Relaxed structures from a DFT study of an adlayer of BH on Ir(111)

They can include metastable forms and reference structures, such as a clean host or a free molecule. Learned potentials proposed many of the starting structures, and made any amorphous part.

A slab (B22H22Ir96), relaxed in rev-vdW-DF2 with the first 64 atoms held:
140
Lattice="10.9144 0 0 -5.4572 9.4522 0 0 0 27.5" pbc="T T F"
Ir 1.364 0.788 6
Ir 4.093 0.788 6
Ir 6.822 0.788 6
Ir 9.55 0.788 6
Ir 0 3.151 6
Ir 2.729 3.151 6
Ir 5.457 3.151 6
Ir 8.186 3.151 6
Ir -1.364 5.514 6
Ir 1.364 5.514 6
Ir 4.093 5.514 6
Ir 6.822 5.514 6
Ir -2.729 7.877 6
Ir 0 7.877 6
Ir 2.729 7.877 6
Ir 5.457 7.877 6
Ir 0 0 8.228
Ir 2.729 0 8.228
Ir 5.457 0 8.228
Ir 8.186 0 8.228
Ir -1.364 2.363 8.228
Ir 1.364 2.363 8.228
Ir 4.093 2.363 8.228
Ir 6.822 2.363 8.228
Ir -2.729 4.726 8.228
Ir 0 4.726 8.228
Ir 2.729 4.726 8.228
Ir 5.457 4.726 8.228
Ir -4.093 7.089 8.228
Ir -1.364 7.089 8.228
Ir 1.364 7.089 8.228
Ir 4.093 7.089 8.228
Ir 0 1.575 10.456
Ir 2.729 1.575 10.456
Ir 5.457 1.575 10.456
Ir 8.186 1.575 10.456
Ir -1.364 3.938 10.456
Ir 1.364 3.938 10.456
Ir 4.093 3.938 10.456
Ir 6.822 3.938 10.456
Ir -2.729 6.301 10.456
Ir 0 6.301 10.456
Ir 2.729 6.301 10.456
Ir 5.457 6.301 10.456
Ir -4.093 8.665 10.456
Ir -1.364 8.665 10.456
Ir 1.364 8.665 10.456
Ir 4.093 8.665 10.456
Ir 1.364 0.788 12.684
Ir 4.093 0.788 12.684
Ir 6.822 0.788 12.684
Ir 9.55 0.788 12.684
Ir 0 3.151 12.684
Ir 2.729 3.151 12.684
Ir 5.457 3.151 12.684
Ir 8.186 3.151 12.684
Ir -1.364 5.514 12.684
Ir 1.364 5.514 12.684
Ir 4.093 5.514 12.684
Ir 6.822 5.514 12.684
Ir -2.729 7.877 12.684
Ir 0 7.877 12.684
Ir 2.729 7.877 12.684
Ir 5.457 7.877 12.684
Ir 2.728 0 14.859
Ir 5.472 0.001 14.873
Ir -1.351 2.357 14.87
Ir 1.357 2.361 14.863
Ir 4.096 2.369 14.872
Ir 6.827 2.372 14.871
Ir -2.725 4.731 14.885
Ir 0.006 4.729 14.894
Ir 2.732 4.732 14.938
Ir 5.451 4.75 14.907
Ir -1.356 7.089 14.885
Ir 1.388 7.08 14.93
Ir 6.814 7.079 14.932
Ir 2.749 9.427 14.893
Ir 5.451 9.446 14.922
Ir 4.094 7.092 14.975
Ir 8.162 1.553 17.044
Ir 2.733 1.58 17.117
Ir -4.035 8.653 17.147
Ir -1.339 8.703 17.147
Ir 5.481 1.605 17.217
Ir 1.368 3.947 17.222
Ir 4.051 3.939 17.206
Ir 6.779 3.926 17.185
Ir 1.342 8.692 17.193
Ir -0.002 1.581 17.267
Ir -1.42 3.911 17.277
Ir -2.721 6.288 17.268
Ir 0.003 6.312 17.272
Ir 5.475 6.338 17.52
Ir 2.727 6.267 17.767
Ir 4.063 8.707 17.966
B 2.775 0.039 18.569
B 0.371 0.123 18.636
B 5.44 0.05 18.632
B 4.046 2.224 18.603
B 9.296 2.239 18.624
B 7.862 0.314 18.705
B 1.548 2.308 18.66
B -0.009 3.273 18.745
B 8.005 4.624 18.691
B -3.901 7.204 18.694
B -1.409 7.305 18.666
B 5.392 4.268 18.789
B 1.191 5.282 18.812
B -1.248 5.446 18.768
B 1.079 7.333 18.795
B 6.314 2.713 18.888
B 3.688 4.667 19.241
B 4.687 7.262 19.443
B 2.974 7.645 19.474
H 5.572 3.371 19.731
H 2.814 0.072 19.763
H 5.337 0.079 19.819
H 7.583 0.572 19.826
H 3.981 2.092 19.784
H 9.118 2.138 19.797
H 1.751 2.192 19.834
H 6.978 2.299 19.782
B 5.14 5.606 19.787
H -1.458 7.51 19.839
H 0.625 0.163 19.93
H -0.081 3.395 19.927
H 7.813 4.55 19.867
H -1.081 5.352 19.944
H -3.691 7.305 19.862
H 0.644 7.39 19.9
H 3.071 3.95 19.974
H 1.063 5.159 19.984
B 4.887 9.019 19.99
B 3.558 6.175 20.128
H 2.415 8.208 20.355
H 5.359 7.903 20.455
H 5.871 5.509 20.741
H 9.773 0.126 20.872
H 3.032 6.048 21.196

A slab (B22H22Ir96), relaxed in rev-vdW-DF2 with the first 64 atoms held:
140
Lattice="10.9144 0 0 -5.4572 9.4522 0 0 0 27.5" pbc="T T F"
Ir 1.364 0.788 6
Ir 4.093 0.788 6
Ir 6.822 0.788 6
Ir 9.55 0.788 6
Ir 0 3.151 6
Ir 2.729 3.151 6
Ir 5.457 3.151 6
Ir 8.186 3.151 6
Ir -1.364 5.514 6
Ir 1.364 5.514 6
Ir 4.093 5.514 6
Ir 6.822 5.514 6
Ir -2.729 7.877 6
Ir 0 7.877 6
Ir 2.729 7.877 6
Ir 5.457 7.877 6
Ir 0 0 8.228
Ir 2.729 0 8.228
Ir 5.457 0 8.228
Ir 8.186 0 8.228
Ir -1.364 2.363 8.228
Ir 1.364 2.363 8.228
Ir 4.093 2.363 8.228
Ir 6.822 2.363 8.228
Ir -2.729 4.726 8.228
Ir 0 4.726 8.228
Ir 2.729 4.726 8.228
Ir 5.457 4.726 8.228
Ir -4.093 7.089 8.228
Ir -1.364 7.089 8.228
Ir 1.364 7.089 8.228
Ir 4.093 7.089 8.228
Ir 0 1.575 10.456
Ir 2.729 1.575 10.456
Ir 5.457 1.575 10.456
Ir 8.186 1.575 10.456
Ir -1.364 3.938 10.456
Ir 1.364 3.938 10.456
Ir 4.093 3.938 10.456
Ir 6.822 3.938 10.456
Ir -2.729 6.301 10.456
Ir 0 6.301 10.456
Ir 2.729 6.301 10.456
Ir 5.457 6.301 10.456
Ir -4.093 8.665 10.456
Ir -1.364 8.665 10.456
Ir 1.364 8.665 10.456
Ir 4.093 8.665 10.456
Ir 1.364 0.788 12.684
Ir 4.093 0.788 12.684
Ir 6.822 0.788 12.684
Ir 9.55 0.788 12.684
Ir 0 3.151 12.684
Ir 2.729 3.151 12.684
Ir 5.457 3.151 12.684
Ir 8.186 3.151 12.684
Ir -1.364 5.514 12.684
Ir 1.364 5.514 12.684
Ir 4.093 5.514 12.684
Ir 6.822 5.514 12.684
Ir -2.729 7.877 12.684
Ir 0 7.877 12.684
Ir 2.729 7.877 12.684
Ir 5.457 7.877 12.684
Ir 9.551 2.352 14.847
Ir 5.466 0.002 14.892
Ir 1.365 2.353 14.864
Ir 4.094 2.374 14.892
Ir 6.834 2.365 14.924
Ir -2.725 4.721 14.937
Ir -0.011 4.731 14.885
Ir 2.722 4.724 14.922
Ir 5.456 4.721 14.87
Ir -4.09 7.095 14.884
Ir -1.371 7.082 14.9
Ir 1.384 7.084 14.915
Ir 4.089 7.102 14.87
Ir -5.453 9.449 14.914
Ir -2.739 9.443 14.902
Ir 2.751 9.442 14.914
Ir 5.44 6.334 16.935
Ir 0.062 1.551 17.141
Ir 2.759 1.568 17.227
Ir 5.487 1.632 17.23
Ir 8.185 1.627 17.179
Ir -1.361 3.917 17.221
Ir 1.391 3.956 17.15
Ir -1.354 8.659 17.15
Ir 1.372 8.695 17.176
Ir 6.804 3.978 17.347
Ir 0.017 6.296 17.258
Ir 4.093 3.99 17.363
Ir -2.756 6.285 17.445
Ir 2.774 6.32 17.469
Ir -4.114 8.598 17.472
Ir 4.065 8.689 17.806
B 5.445 0.018 18.588
B 7.817 0.208 18.729
B 1.35 0.939 18.676
B 4.141 2.213 18.713
B 2.528 3.177 18.683
B -1.27 5.337 18.731
B 1.3 5.336 18.713
B -1.273 7.25 18.699
B 1.285 7.266 18.711
B -2.522 9.408 18.695
B 9.728 1.304 18.81
B -0.345 2.886 18.814
B 8.829 2.771 18.932
B 6.116 2.731 19.009
B 5.522 4.494 18.96
B 7.077 5.363 19.124
B 3.94 5.282 19.157
B -3.879 7.136 19.211
B 5.491 7.935 19.157
B 3.889 7.022 19.272
H 5.397 0.024 19.777
H 1.266 1.122 19.85
H 0.2 3.195 19.828
H 2.285 3.165 19.844
B 5.502 6.181 19.804
H 7.547 0.349 19.877
H 4.167 2.058 19.902
H 6.593 2.158 19.934
H 5.511 3.63 19.901
H -1.163 5.186 19.906
H 1.203 5.164 19.887
H -1.172 7.433 19.87
H 1.189 7.461 19.882
B 4.428 9.24 19.943
H -2.311 9.409 19.866
H 8.359 3.12 19.966
H 10.173 1.033 20.059
H 3.38 4.853 20.123
H 7.645 4.909 20.073
H -3.273 7.486 20.184
H 5.615 8.763 20.229
H 3.258 7.226 20.262
H 3.782 9.055 20.923
H 5.519 6.113 21.003

A slab (B24H24Ir96), relaxed in rev-vdW-DF2 with the first 64 atoms held:
144
Lattice="10.9144 0 0 -5.4572 9.4522 0 0 0 27.5" pbc="T T F"
Ir 1.364 0.788 6
Ir 4.093 0.788 6
Ir 6.822 0.788 6
Ir 9.55 0.788 6
Ir 0 3.151 6
Ir 2.729 3.151 6
Ir 5.457 3.151 6
Ir 8.186 3.151 6
Ir -1.364 5.514 6
Ir 1.364 5.514 6
Ir 4.093 5.514 6
Ir 6.822 5.514 6
Ir -2.729 7.877 6
Ir 0 7.877 6
Ir 2.729 7.877 6
Ir 5.457 7.877 6
Ir 0 0 8.228
Ir 2.729 0 8.228
Ir 5.457 0 8.228
Ir 8.186 0 8.228
Ir -1.364 2.363 8.228
Ir 1.364 2.363 8.228
Ir 4.093 2.363 8.228
Ir 6.822 2.363 8.228
Ir -2.729 4.726 8.228
Ir 0 4.726 8.228
Ir 2.729 4.726 8.228
Ir 5.457 4.726 8.228
Ir -4.093 7.089 8.228
Ir -1.364 7.089 8.228
Ir 1.364 7.089 8.228
Ir 4.093 7.089 8.228
Ir 0 1.575 10.456
Ir 2.729 1.575 10.456
Ir 5.457 1.575 10.456
Ir 8.186 1.575 10.456
Ir -1.364 3.938 10.456
Ir 1.364 3.938 10.456
Ir 4.093 3.938 10.456
Ir 6.822 3.938 10.456
Ir -2.729 6.301 10.456
Ir 0 6.301 10.456
Ir 2.729 6.301 10.456
Ir 5.457 6.301 10.456
Ir -4.093 8.665 10.456
Ir -1.364 8.665 10.456
Ir 1.364 8.665 10.456
Ir 4.093 8.665 10.456
Ir 1.364 0.788 12.684
Ir 4.093 0.788 12.684
Ir 6.822 0.788 12.684
Ir 9.55 0.788 12.684
Ir 0 3.151 12.684
Ir 2.729 3.151 12.684
Ir 5.457 3.151 12.684
Ir 8.186 3.151 12.684
Ir -1.364 5.514 12.684
Ir 1.364 5.514 12.684
Ir 4.093 5.514 12.684
Ir 6.822 5.514 12.684
Ir -2.729 7.877 12.684
Ir 0 7.877 12.684
Ir 2.729 7.877 12.684
Ir 5.457 7.877 12.684
Ir -1.363 2.369 14.924
Ir 1.382 2.352 14.884
Ir 4.094 2.369 14.924
Ir 6.839 2.352 14.885
Ir -2.717 4.729 14.899
Ir -0.001 4.726 14.873
Ir 2.74 4.729 14.899
Ir 5.456 4.726 14.873
Ir -1.38 7.099 14.938
Ir 1.364 7.087 14.879
Ir 4.078 7.099 14.938
Ir 6.822 7.087 14.879
Ir -2.715 9.45 14.906
Ir -0.002 9.446 14.863
Ir 2.742 9.45 14.905
Ir 5.455 9.447 14.863
Ir 0.021 1.559 17.136
Ir 5.478 1.559 17.137
Ir 1.36 3.91 17.116
Ir 6.817 3.911 17.116
Ir -0.025 6.245 17.145
Ir 5.432 6.246 17.145
Ir -4.104 8.645 17.114
Ir 1.353 8.644 17.113
Ir -1.332 3.892 17.344
Ir 4.126 3.892 17.344
Ir 2.704 1.629 17.406
Ir 8.161 1.629 17.406
Ir -2.724 6.247 17.392
Ir 2.733 6.246 17.39
Ir -1.349 8.589 17.603
Ir 4.107 8.59 17.6
B 1.214 7.112 18.493
B 6.67 7.113 18.493
B 1.128 2.487 18.625
B 6.585 2.488 18.625
B 2.631 4.558 18.594
B 8.088 4.559 18.595
B 0.15 4.735 18.627
B 5.608 4.736 18.627
B -2.961 9.39 18.645
B 2.496 9.39 18.644
B 0.269 0.028 18.692
B 5.728 0.029 18.692
B 4.242 1.062 18.691
B 9.7 1.062 18.69
B -1.262 6.855 18.834
B 4.192 6.857 18.834
B -1.77 3.648 19.646
B 3.687 3.649 19.646
B 3.197 2.054 19.727
B 8.653 2.053 19.726
H 0.88 2.574 19.788
H 6.338 2.575 19.788
H 2.527 4.325 19.839
H 7.985 4.326 19.84
H 0.453 4.892 19.764
H 5.91 4.893 19.764
B -3.026 6.836 19.761
B 2.432 6.835 19.761
H 1.095 7.181 19.757
H 6.551 7.181 19.757
B -2.137 8.288 19.828
B 3.321 8.287 19.826
H 0.47 0.04 19.878
H 5.93 0.042 19.879
H 4.331 1.354 19.934
H 9.787 1.354 19.933
H -0.854 6.482 19.901
H 4.603 6.482 19.9
H -3.091 9.245 19.903
H 2.368 9.243 19.902
H -1.194 4.157 20.565
H 4.262 4.16 20.565
H 2.588 1.596 20.655
H 8.045 1.595 20.654
H -3.094 6.095 20.696
H 2.364 6.095 20.696
H -1.488 8.648 20.769
H 3.97 8.647 20.767

A slab (B24H24Ir96), relaxed in rev-vdW-DF2 with the first 64 atoms held:
144
Lattice="10.9144 0 0 -5.4572 9.4522 0 0 0 27.5" pbc="T T F"
Ir 1.364 0.788 6
Ir 4.093 0.788 6
Ir 6.822 0.788 6
Ir 9.55 0.788 6
Ir 0 3.151 6
Ir 2.729 3.151 6
Ir 5.457 3.151 6
Ir 8.186 3.151 6
Ir -1.364 5.514 6
Ir 1.364 5.514 6
Ir 4.093 5.514 6
Ir 6.822 5.514 6
Ir -2.729 7.877 6
Ir 0 7.877 6
Ir 2.729 7.877 6
Ir 5.457 7.877 6
Ir 0 0 8.228
Ir 2.729 0 8.228
Ir 5.457 0 8.228
Ir 8.186 0 8.228
Ir -1.364 2.363 8.228
Ir 1.364 2.363 8.228
Ir 4.093 2.363 8.228
Ir 6.822 2.363 8.228
Ir -2.729 4.726 8.228
Ir 0 4.726 8.228
Ir 2.729 4.726 8.228
Ir 5.457 4.726 8.228
Ir -4.093 7.089 8.228
Ir -1.364 7.089 8.228
Ir 1.364 7.089 8.228
Ir 4.093 7.089 8.228
Ir 0 1.575 10.456
Ir 2.729 1.575 10.456
Ir 5.457 1.575 10.456
Ir 8.186 1.575 10.456
Ir -1.364 3.938 10.456
Ir 1.364 3.938 10.456
Ir 4.093 3.938 10.456
Ir 6.822 3.938 10.456
Ir -2.729 6.301 10.456
Ir 0 6.301 10.456
Ir 2.729 6.301 10.456
Ir 5.457 6.301 10.456
Ir -4.093 8.665 10.456
Ir -1.364 8.665 10.456
Ir 1.364 8.665 10.456
Ir 4.093 8.665 10.456
Ir 1.364 0.788 12.684
Ir 4.093 0.788 12.684
Ir 6.822 0.788 12.684
Ir 9.55 0.788 12.684
Ir 0 3.151 12.684
Ir 2.729 3.151 12.684
Ir 5.457 3.151 12.684
Ir 8.186 3.151 12.684
Ir -1.364 5.514 12.684
Ir 1.364 5.514 12.684
Ir 4.093 5.514 12.684
Ir 6.822 5.514 12.684
Ir -2.729 7.877 12.684
Ir 0 7.877 12.684
Ir 2.729 7.877 12.684
Ir 5.457 7.877 12.684
Ir 8.198 0.002 14.909
Ir 10.908 0 14.883
Ir 1.381 2.353 14.889
Ir 4.093 2.368 14.931
Ir 6.828 2.358 14.873
Ir 9.543 2.363 14.902
Ir -2.713 4.727 14.906
Ir -0.006 4.724 14.886
Ir 2.738 4.728 14.89
Ir 5.457 4.729 14.879
Ir -4.086 7.087 14.874
Ir -1.378 7.099 14.943
Ir 1.361 7.087 14.879
Ir 4.085 7.092 14.899
Ir 0.001 9.446 14.872
Ir -2.712 9.451 14.902
Ir 5.492 1.549 17.139
Ir 1.382 3.923 17.121
Ir 6.819 3.897 17.124
Ir 1.378 8.624 17.145
Ir -4.092 8.654 17.107
Ir 0.004 1.575 17.157
Ir 0.005 6.286 17.158
Ir 5.44 6.253 17.156
Ir 2.731 6.272 17.326
Ir 2.707 1.622 17.425
Ir 8.181 1.577 17.387
Ir -1.317 3.942 17.372
Ir 4.123 3.895 17.355
Ir -2.729 6.278 17.41
Ir 4.131 8.66 17.369
Ir -1.332 8.606 17.649
B 6.649 7.152 18.522
B 0.212 0.087 18.599
B 6.628 2.441 18.626
B 1.167 2.489 18.637
B 2.64 4.618 18.597
B 8.058 4.594 18.593
B 5.616 4.726 18.619
B 0.238 4.823 18.623
B 1.259 7.104 18.609
B 2.617 9.361 18.605
B 5.769 0.037 18.716
B 4.263 1.074 18.702
B -1.213 2.25 18.696
B 4.195 6.939 18.683
B -2.973 9.381 18.66
B -1.243 6.857 18.839
B 3.675 3.646 19.642
B 3.18 2.055 19.724
B -1.806 3.682 19.674
B 3.661 8.396 19.662
H 0.392 0.215 19.772
H 9.778 1.381 19.793
H 6.388 2.536 19.794
H 0.944 2.627 19.802
H 7.896 4.181 19.812
H 2.533 4.381 19.848
H 0.456 4.903 19.789
H 5.894 4.912 19.764
H 4.306 6.086 19.783
B -3.021 6.828 19.762
H 1.074 7.226 19.782
H 6.533 7.195 19.781
B -2.143 8.287 19.85
H 2.482 8.959 19.84
H 6.016 0.088 19.893
H 4.339 1.373 19.938
B 8.659 1.996 19.896
H -0.877 6.454 19.907
H -3.122 9.239 19.914
B 3.216 6.745 19.956
H 4.283 4.105 20.566
H -1.246 4.174 20.606
H 4.258 8.831 20.601
H 2.599 1.589 20.666
H -3.098 6.068 20.683
H -1.504 8.657 20.794
H 8.204 1.626 20.928
H 2.798 6.38 21.005

A slab (B24H24Ir96), relaxed in rev-vdW-DF2 with the first 64 atoms held:
144
Lattice="10.9144 0 0 -5.4572 9.4522 0 0 0 27.5" pbc="T T F"
Ir 1.364 0.788 6
Ir 4.093 0.788 6
Ir 6.822 0.788 6
Ir 9.55 0.788 6
Ir 0 3.151 6
Ir 2.729 3.151 6
Ir 5.457 3.151 6
Ir 8.186 3.151 6
Ir -1.364 5.514 6
Ir 1.364 5.514 6
Ir 4.093 5.514 6
Ir 6.822 5.514 6
Ir -2.729 7.877 6
Ir 0 7.877 6
Ir 2.729 7.877 6
Ir 5.457 7.877 6
Ir 0 0 8.228
Ir 2.729 0 8.228
Ir 5.457 0 8.228
Ir 8.186 0 8.228
Ir -1.364 2.363 8.228
Ir 1.364 2.363 8.228
Ir 4.093 2.363 8.228
Ir 6.822 2.363 8.228
Ir -2.729 4.726 8.228
Ir 0 4.726 8.228
Ir 2.729 4.726 8.228
Ir 5.457 4.726 8.228
Ir -4.093 7.089 8.228
Ir -1.364 7.089 8.228
Ir 1.364 7.089 8.228
Ir 4.093 7.089 8.228
Ir 0 1.575 10.456
Ir 2.729 1.575 10.456
Ir 5.457 1.575 10.456
Ir 8.186 1.575 10.456
Ir -1.364 3.938 10.456
Ir 1.364 3.938 10.456
Ir 4.093 3.938 10.456
Ir 6.822 3.938 10.456
Ir -2.729 6.301 10.456
Ir 0 6.301 10.456
Ir 2.729 6.301 10.456
Ir 5.457 6.301 10.456
Ir -4.093 8.665 10.456
Ir -1.364 8.665 10.456
Ir 1.364 8.665 10.456
Ir 4.093 8.665 10.456
Ir 1.364 0.788 12.684
Ir 4.093 0.788 12.684
Ir 6.822 0.788 12.684
Ir 9.55 0.788 12.684
Ir 0 3.151 12.684
Ir 2.729 3.151 12.684
Ir 5.457 3.151 12.684
Ir 8.186 3.151 12.684
Ir -1.364 5.514 12.684
Ir 1.364 5.514 12.684
Ir 4.093 5.514 12.684
Ir 6.822 5.514 12.684
Ir -2.729 7.877 12.684
Ir 0 7.877 12.684
Ir 2.729 7.877 12.684
Ir 5.457 7.877 12.684
Ir 8.193 0.002 14.901
Ir 10.908 0.002 14.869
Ir 1.378 2.351 14.897
Ir 6.825 2.357 14.875
Ir 9.544 2.362 14.901
Ir -2.712 4.725 14.908
Ir -0.003 4.724 14.885
Ir 2.737 4.728 14.884
Ir 5.465 4.724 14.858
Ir -4.085 7.089 14.866
Ir -1.378 7.097 14.935
Ir 1.372 7.084 14.893
Ir 4.088 7.1 14.92
Ir 0 9.448 14.871
Ir -2.715 9.45 14.905
Ir 4.09 2.382 14.96
Ir 5.481 1.538 17.149
Ir 1.37 3.918 17.125
Ir 6.825 3.876 17.131
Ir 5.455 6.256 17.114
Ir -4.12 8.649 17.097
Ir 1.37 8.635 17.141
Ir -0.019 1.542 17.158
Ir -0.011 6.287 17.157
Ir 4.106 8.616 17.35
Ir 8.181 1.547 17.374
Ir 2.685 1.607 17.442
Ir -1.318 3.922 17.355
Ir 4.116 3.855 17.427
Ir -2.739 6.272 17.398
Ir 2.703 6.316 17.382
Ir -1.352 8.601 17.648
B 6.622 7.157 18.503
B 0.128 0.016 18.608
B 6.653 2.396 18.627
B 1.128 2.464 18.629
B 2.576 4.58 18.638
B 8.077 4.589 18.586
B 0.22 4.824 18.618
B 1.193 7.161 18.619
B 2.64 9.328 18.616
B 5.757 0.026 18.722
B 4.247 1.052 18.71
B -1.233 2.224 18.695
B 5.71 4.703 18.656
B 4.221 5.725 18.674
B -3.005 9.358 18.655
B -1.259 6.844 18.833
B 3.661 8.31 19.63
B 3.138 1.993 19.741
B 3.585 3.594 19.739
B -1.78 3.675 19.66
B 3.148 6.719 19.705
B -3.061 6.81 19.746
H 0.378 0.199 19.761
H 9.771 1.348 19.809
H 6.416 2.498 19.794
H 0.914 2.607 19.797
H 7.926 4.17 19.807
H 5.993 4.78 19.817
H 0.441 4.92 19.782
H 6.474 7.155 19.757
H 0.991 7.288 19.785
B -2.182 8.266 19.846
H 5.999 0.075 19.898
B 8.686 2.002 19.939
H 2.428 4.287 19.885
H 4.331 6.082 19.892
H -0.923 6.436 19.908
H 2.562 9.077 19.871
H -3.163 9.209 19.906
H 4.315 1.345 19.951
H 4.206 4.068 20.646
H -1.222 4.165 20.595
H 2.591 6.219 20.643
H 4.303 8.725 20.554
H 2.556 1.508 20.673
H -3.137 6.048 20.666
H -1.549 8.633 20.794
H 8.218 1.663 20.975

A slab (B24H24Ir96), relaxed in rev-vdW-DF2 with the first 64 atoms held:
144
Lattice="10.9144 0 0 -5.4572 9.4522 0 0 0 27.5" pbc="T T F"
Ir 1.364 0.788 6
Ir 4.093 0.788 6
Ir 6.822 0.788 6
Ir 9.55 0.788 6
Ir 0 3.151 6
Ir 2.729 3.151 6
Ir 5.457 3.151 6
Ir 8.186 3.151 6
Ir -1.364 5.514 6
Ir 1.364 5.514 6
Ir 4.093 5.514 6
Ir 6.822 5.514 6
Ir -2.729 7.877 6
Ir 0 7.877 6
Ir 2.729 7.877 6
Ir 5.457 7.877 6
Ir 0 0 8.228
Ir 2.729 0 8.228
Ir 5.457 0 8.228
Ir 8.186 0 8.228
Ir -1.364 2.363 8.228
Ir 1.364 2.363 8.228
Ir 4.093 2.363 8.228
Ir 6.822 2.363 8.228
Ir -2.729 4.726 8.228
Ir 0 4.726 8.228
Ir 2.729 4.726 8.228
Ir 5.457 4.726 8.228
Ir -4.093 7.089 8.228
Ir -1.364 7.089 8.228
Ir 1.364 7.089 8.228
Ir 4.093 7.089 8.228
Ir 0 1.575 10.456
Ir 2.729 1.575 10.456
Ir 5.457 1.575 10.456
Ir 8.186 1.575 10.456
Ir -1.364 3.938 10.456
Ir 1.364 3.938 10.456
Ir 4.093 3.938 10.456
Ir 6.822 3.938 10.456
Ir -2.729 6.301 10.456
Ir 0 6.301 10.456
Ir 2.729 6.301 10.456
Ir 5.457 6.301 10.456
Ir -4.093 8.665 10.456
Ir -1.364 8.665 10.456
Ir 1.364 8.665 10.456
Ir 4.093 8.665 10.456
Ir 1.364 0.788 12.684
Ir 4.093 0.788 12.684
Ir 6.822 0.788 12.684
Ir 9.55 0.788 12.684
Ir 0 3.151 12.684
Ir 2.729 3.151 12.684
Ir 5.457 3.151 12.684
Ir 8.186 3.151 12.684
Ir -1.364 5.514 12.684
Ir 1.364 5.514 12.684
Ir 4.093 5.514 12.684
Ir 6.822 5.514 12.684
Ir -2.729 7.877 12.684
Ir 0 7.877 12.684
Ir 2.729 7.877 12.684
Ir 5.457 7.877 12.684
Ir 8.191 0 14.893
Ir -1.367 2.372 14.918
Ir 1.381 2.353 14.888
Ir 4.091 2.384 14.946
Ir 6.836 2.351 14.89
Ir -2.718 4.728 14.904
Ir -0.002 4.724 14.87
Ir 2.734 4.728 14.888
Ir 5.463 4.727 14.86
Ir -4.087 7.089 14.869
Ir -1.376 7.1 14.944
Ir 1.369 7.08 14.902
Ir 4.084 7.114 14.947
Ir -5.456 9.448 14.851
Ir 0.003 9.448 14.866
Ir -2.713 9.45 14.902
Ir -0.006 1.54 17.119
Ir 5.454 1.539 17.145
Ir 1.337 3.908 17.118
Ir 6.814 3.882 17.132
Ir 5.445 6.249 17.126
Ir -4.105 8.634 17.103
Ir 1.349 8.625 17.142
Ir -0.034 6.238 17.16
Ir -1.344 3.87 17.34
Ir 2.674 1.614 17.404
Ir 8.146 1.585 17.4
Ir 4.099 3.86 17.431
Ir -2.747 6.231 17.399
Ir 2.677 6.295 17.398
Ir 4.099 8.571 17.424
Ir -1.352 8.558 17.61
B 6.633 7.133 18.505
B 6.584 2.432 18.628
B 1.081 2.466 18.606
B 8.096 4.538 18.604
B 2.541 4.554 18.636
B 0.127 4.738 18.639
B 1.149 7.134 18.61
B 2.572 9.292 18.645
B -5.226 9.438 18.648
B -2.959 9.368 18.641
B 5.729 0.025 18.708
B 4.207 1.017 18.689
B 9.67 0.991 18.674
B 5.701 4.701 18.667
B 4.204 5.709 18.681
B -1.283 6.808 18.833
B -1.781 3.587 19.641
B 3.106 1.962 19.723
B 8.633 1.987 19.717
B 3.556 3.561 19.721
B 3.096 6.657 19.72
B 3.564 8.258 19.718
H 0.482 0.043 19.82
H 0.829 2.546 19.77
H 6.341 2.522 19.792
H 5.978 4.774 19.828
H 0.43 4.893 19.778
B -3.054 6.809 19.755
H 6.484 7.162 19.758
H 0.952 7.27 19.776
B -2.154 8.25 19.828
H 5.954 0.075 19.887
H 4.282 1.326 19.931
H 9.794 1.339 19.903
H 2.394 4.244 19.877
H 8.006 4.3 19.852
H 4.297 6.053 19.906
H -0.936 6.392 19.903
H 2.446 8.992 19.896
H -3.118 9.188 19.891
H 8.037 1.502 20.638
H 4.175 4.028 20.634
H -1.18 4.065 20.561
H 2.536 6.136 20.643
H 4.219 8.703 20.619
H 2.512 1.485 20.65
H -3.14 6.07 20.69
H -1.508 8.612 20.769
